Relaxed surfaces of Zr5HgPb3 (P63/mcm)

Miller indices refer to the conventional cell with roughly a = 8.9 Å, c = 6.0 Å. A slab's termination, or an adsorbate's site, needn't be the most stable one. Unless it was free, the lattice is the bulk crystal's, which may come from another functional.

A (10-10) slab (4 Hg, 12 Pb and 20 Zr atoms), relaxed in r2SCAN:
36
Lattice="6.0186 0 0 0 8.8777 0 0 0 28.5594" pbc="T T F"
Pb 1.505 2.678 7.417
Pb 4.514 6.2 7.417
Zr 0 0 8.098
Zr 3.009 0 8.098
Zr 4.514 3.077 8.154
Zr 1.505 5.801 8.154
Hg 0 4.439 10.24
Hg 3.009 4.439 10.24
Pb 4.514 1.122 10.523
Zr 1.505 1.937 10.521
Zr 4.514 6.94 10.521
Pb 1.505 7.756 10.523
Zr 4.514 3.318 12.543
Zr 1.505 5.56 12.543
Zr 0 0 13.022
Zr 3.009 0 13.022
Pb 1.505 2.706 13.421
Pb 4.514 6.172 13.421
Pb 4.514 1.733 15.138
Pb 1.505 7.145 15.138
Zr 0 4.439 15.537
Zr 3.009 4.439 15.537
Zr 1.505 1.121 16.017
Zr 4.514 7.756 16.017
Zr 4.514 2.502 18.038
Pb 1.505 3.317 18.037
Pb 4.514 5.56 18.037
Zr 1.505 6.376 18.038
Hg 0 0 18.32
Hg 3.009 0 18.32
Zr 1.505 1.362 20.406
Zr 4.514 7.515 20.406
Zr 0 4.439 20.461
Zr 3.009 4.439 20.461
Pb 4.514 1.761 21.143
Pb 1.505 7.116 21.143

A (0001) slab (8 Hg, 24 Pb and 40 Zr atoms), relaxed in r2SCAN:
72
Lattice="8.8777 0 0 0 15.3766 0 0 0 27.0372" pbc="T T F"
Hg 4.409 7.691 7.384
Zr 4.435 2.539 7.856
Zr 0.009 10.274 7.855
Pb 1.61 2.967 8.766
Pb 6.207 4.783 8.807
Pb 1.004 7.6 8.82
Pb 6.054 10.67 8.804
Pb 1.779 12.518 8.762
Pb 5.551 15.279 8.751
Zr 2.575 0.066 9.205
Zr 7.58 2.165 9.217
Zr 3.222 5.502 9.18
Zr 6.904 7.73 9.188
Zr 3.125 9.833 9.183
Zr 7.674 13.145 9.214
Hg 0.031 15.371 10.349
Zr 8.871 5.123 10.407
Zr 4.447 12.813 10.405
Hg 4.41 7.692 10.505
Zr 4.442 2.555 10.552
Zr 0 10.259 10.555
Zr 6.404 0.009 11.932
Zr 5.685 5.526 11.946
Zr 1.256 2.145 11.952
Zr 1.929 7.689 11.971
Zr 5.682 9.854 11.95
Zr 1.237 13.219 11.958
Pb 7.225 2.943 12.088
Pb 2.717 4.772 12.062
Pb 7.804 7.661 12.071
Pb 2.772 10.636 12.062
Pb 7.158 12.472 12.085
Pb 3.396 15.334 12.075
Hg 0.002 0.001 13.479
Zr 4.435 2.554 13.463
Zr 0.003 10.26 13.462
Zr 0.004 5.134 13.575
Hg 4.437 7.687 13.558
Zr 4.436 12.805 13.575
Pb 6.092 4.746 14.95
Pb 5.513 0.027 14.966
Pb 1.721 2.916 14.975
Pb 1.043 7.731 14.963
Pb 6.158 10.593 14.953
Pb 1.667 12.429 14.975
Zr 2.51 0 15.066
Zr 7.631 2.163 15.092
Zr 3.183 5.543 15.086
Zr 6.912 7.679 15.105
Zr 3.202 9.846 15.079
Zr 7.635 13.211 15.087
Zr 8.875 5.133 16.485
Zr 4.439 12.806 16.482
Hg 0.029 15.373 16.532
Zr 4.446 2.566 16.63
Zr 8.87 10.252 16.632
Hg 4.408 7.694 16.688
Zr 5.737 5.524 17.82
Zr 1.864 7.622 17.833
Zr 5.642 9.92 17.823
Zr 6.412 15.335 17.849
Zr 1.216 2.187 17.857
Zr 1.314 13.232 17.854
Pb 3.435 0.088 18.218
Pb 7.11 2.905 18.23
Pb 7.263 12.395 18.233
Pb 2.828 4.721 18.271
Pb 7.766 7.786 18.286
Pb 2.66 10.547 18.275
Zr 0.004 5.149 19.181
Zr 4.429 12.791 19.182
Hg 0.03 15.374 19.653

A (11-22) slab (10 Hg, 30 Pb and 50 Zr atoms), relaxed in r2SCAN:
90
Lattice="10.7255 0 0 0 15.3766 0 0 0 26.2768" pbc="T T F"
Hg 3.754 0 7.515
Pb 6.796 0 7.659
Pb 6.353 4.869 7.683
Hg 8.782 7.688 7.747
Pb 6.353 10.508 7.683
Zr 1.714 2.008 7.986
Zr 1.714 13.369 7.986
Pb 0.253 4.67 8.126
Pb 0.253 10.707 8.126
Zr 8.511 2.602 8.275
Zr 3.335 5.088 8.309
Zr 0.981 7.688 8.318
Zr 3.335 10.289 8.309
Zr 8.511 12.775 8.275
Zr 5.873 7.688 8.499
Pb 10.355 0 8.571
Zr 5.157 2.361 8.811
Zr 5.157 13.016 8.811
Zr 8.568 5.491 9.807
Zr 8.568 9.886 9.807
Pb 3.372 7.688 9.966
Hg 5.102 0 10.489
Pb 2.817 2.979 10.529
Pb 2.817 12.398 10.529
Zr 2.176 0 10.609
Zr 8.031 0 10.562
Zr 10.413 2.55 10.584
Zr 10.413 12.827 10.584
Zr 5.063 5.146 10.712
Hg 10.23 7.688 10.702
Zr 5.063 10.23 10.712
Pb 7.304 2.96 11.016
Pb 7.304 12.417 11.016
Zr 1.505 5.603 11.056
Zr 1.505 9.774 11.056
Pb 6.946 7.688 11.311
Pb 10.484 0 12.479
Zr 4.845 2.096 12.604
Zr 4.845 13.281 12.604
Pb 9.88 4.768 12.771
Pb 9.88 10.608 12.771
Zr 4.305 7.688 12.853
Hg 6.755 0 13.138
Zr 1.392 2.566 13.138
Zr 6.755 5.138 13.138
Hg 1.392 7.688 13.138
Zr 6.755 10.239 13.138
Zr 1.392 12.811 13.138
Zr 9.205 7.688 13.424
Pb 3.629 4.768 13.506
Pb 3.629 10.608 13.506
Zr 8.665 2.096 13.673
Zr 8.665 13.281 13.673
Pb 3.025 0 13.797
Pb 6.563 7.688 14.966
Zr 1.279 5.603 15.22
Zr 1.279 9.774 15.22
Pb 6.206 2.96 15.261
Pb 6.206 12.417 15.261
Zr 8.447 5.146 15.565
Hg 3.279 7.688 15.574
Zr 8.447 10.23 15.565
Zr 0.608 0 15.668
Zr 5.479 0 15.714
Zr 3.096 2.55 15.693
Pb 10.692 2.979 15.748
Pb 10.692 12.398 15.748
Zr 3.096 12.827 15.693
Hg 8.407 0 15.787
Pb 10.138 7.688 16.311
Zr 4.941 5.491 16.469
Zr 4.941 9.886 16.469
Zr 8.353 2.361 17.465
Zr 8.353 13.016 17.465
Pb 3.154 0 17.706
Zr 7.636 7.688 17.778
Zr 4.999 2.602 18.002
Zr 10.174 5.088 17.968
Zr 1.803 7.688 17.959
Zr 10.174 10.289 17.968
Zr 4.999 12.775 18.002
Pb 2.531 4.67 18.151
Pb 2.531 10.707 18.151
Zr 1.07 2.008 18.291
Zr 1.07 13.369 18.291
Hg 4.728 7.688 18.53
Pb 6.714 0 18.618
Pb 7.156 4.869 18.593
Pb 7.156 10.508 18.593
Hg 9.755 0 18.762

A (11-20) slab (6 Hg, 18 Pb and 30 Zr atoms), relaxed in r2SCAN:
54
Lattice="6.0186 0 0 0 15.3766 0 0 0 27.82" pbc="T T F"
Pb 4.514 4.646 7.799
Pb 4.514 10.73 7.799
Zr 1.505 0 7.891
Pb 4.514 0 8.154
Zr 1.505 5.136 8.371
Zr 1.505 10.24 8.371
Hg 0.005 7.688 8.903
Hg 3.004 7.688 8.903
Zr 0.048 2.497 9.549
Zr 2.962 2.497 9.549
Zr 0.048 12.88 9.549
Zr 2.962 12.88 9.549
Zr 4.514 5.735 10.729
Zr 4.514 9.642 10.729
Pb 1.505 0 10.777
Pb 1.505 4.779 11.22
Pb 1.505 10.598 11.22
Zr 4.514 0 11.384
Zr 1.505 7.688 11.725
Pb 4.514 3.016 12.157
Pb 4.514 12.361 12.157
Zr 1.505 2.231 12.802
Zr 1.505 13.145 12.802
Pb 4.514 7.688 12.965
Hg 0 0 13.91
Hg 3.009 0 13.91
Zr 0 5.126 13.91
Zr 3.009 5.126 13.91
Zr 0 10.251 13.91
Zr 3.009 10.251 13.91
Pb 1.505 7.688 14.855
Zr 4.514 2.231 15.018
Zr 4.514 13.145 15.018
Pb 1.505 3.016 15.663
Pb 1.505 12.361 15.663
Zr 4.514 7.688 16.095
Zr 1.505 0 16.436
Pb 4.514 4.779 16.6
Pb 4.514 10.598 16.6
Pb 4.514 0 17.043
Zr 1.505 5.735 17.091
Zr 1.505 9.642 17.091
Zr 3.057 2.497 18.271
Zr 5.971 2.497 18.271
Zr 3.057 12.88 18.271
Zr 5.971 12.88 18.271
Hg 3.014 7.688 18.917
Hg 6.014 7.688 18.917
Zr 4.514 5.136 19.449
Zr 4.514 10.24 19.449
Pb 1.505 0 19.666
Zr 4.514 0 19.929
Pb 1.505 4.646 20.021
Pb 1.505 10.73 20.021
